Ni6ZnCdO14 (R3)

Ni6ZnCdO14 was built from Ni3ZnO7 (R-3; itself a constructed crystal) by replacing 50% of the Zn by Cd in an ordered pattern.

We optimised the atoms and lattice with plane-wave HSE06 in VASP, keeping the symmetry. For comparison we relaxed it with r2SCAN (VASP) and the machine-learned potential PET-OMAD-S.

Computing times, on virtual CPUs of a shared Intel Xeon server
Method | k-points | One run
HSE06 (VASP) | 2×2×2 | 6.6 min on 16 CPUs
r2SCAN (VASP) | 4×4×4 | 4.2 min on 6 CPUs
DD-RSH-CAM (VASP) | 2×2×2 | 6.4 min on 16 CPUs
PET-OMAD-S | n/a | under 1 s on 1 CPU
One run is the wall time to compute the 22-atom cell from scratch, at fixed geometry with those k-points, plus any analysis of its bands, orbitals and charges, which differs between methods. One run of DD-RSH-CAM (VASP) leaves out the run for its permittivity. Semilocal runs correct the energies, forces and stresses of HSE06 (VASP) for a coarse k-mesh, and a single run's time leaves them out.

The properties listed below are for a state with no moment on Ni. The HSE06 k-mesh is coarse, which can put its gap about 0.1 eV off.

data_Ni6ZnCdO14
_symmetry_space_group_name_H-M 'R3'
_symmetry_Int_Tables_number 146
_cell_length_a 7.362
_cell_length_b 7.362
_cell_length_c 15.131
_cell_angle_alpha 90
_cell_angle_beta 90
_cell_angle_gamma 120
loop_
_atom_site_label
_atom_site_fract_x
_atom_site_fract_y
_atom_site_fract_z
O1 0 0 0.2742
O2 0 0 0.7313
O3 0.0939 0.4711 0.0619
O4 0.2877 0.4277 0.2701
O5 0.4039 0.1249 0.2652
O6 0.2742 0.2169 0.0659
Ni1 0.0941 0.4748 0.3318
Ni2 0.2871 0.4262 0.0005
Cd1 0 0 0.1361
Zn1 0 0 0.8719

Zn has 4 O at 1.99 to 2.13 Å; Cd has 4 O at 2.09 to 2.13 Å; Ni has 6 O at 1.79 to 1.90 Å.

At 0 K, PET-OMAD-S finds no imaginary vibration at the zone centre. Its HSE06 energy of mixing from Ni3ZnO7 and Ni3CdO7 in the R-3 structure is +13 meV/atom.

Method | Band gap (eV) | Formation energy (eV/atom) | Volume per atom (Å³) | Bulk modulus (GPa)
HSE06 | 2.57 | −0.797 | 10.76 | n/a
r2SCAN | 1.09 | −0.987 | 10.70 | n/a
PET-OMAD-S | n/a | n/a | 10.64 | 101

GAM in the program VASP disagrees on the formation energy, giving −0.381 eV/atom.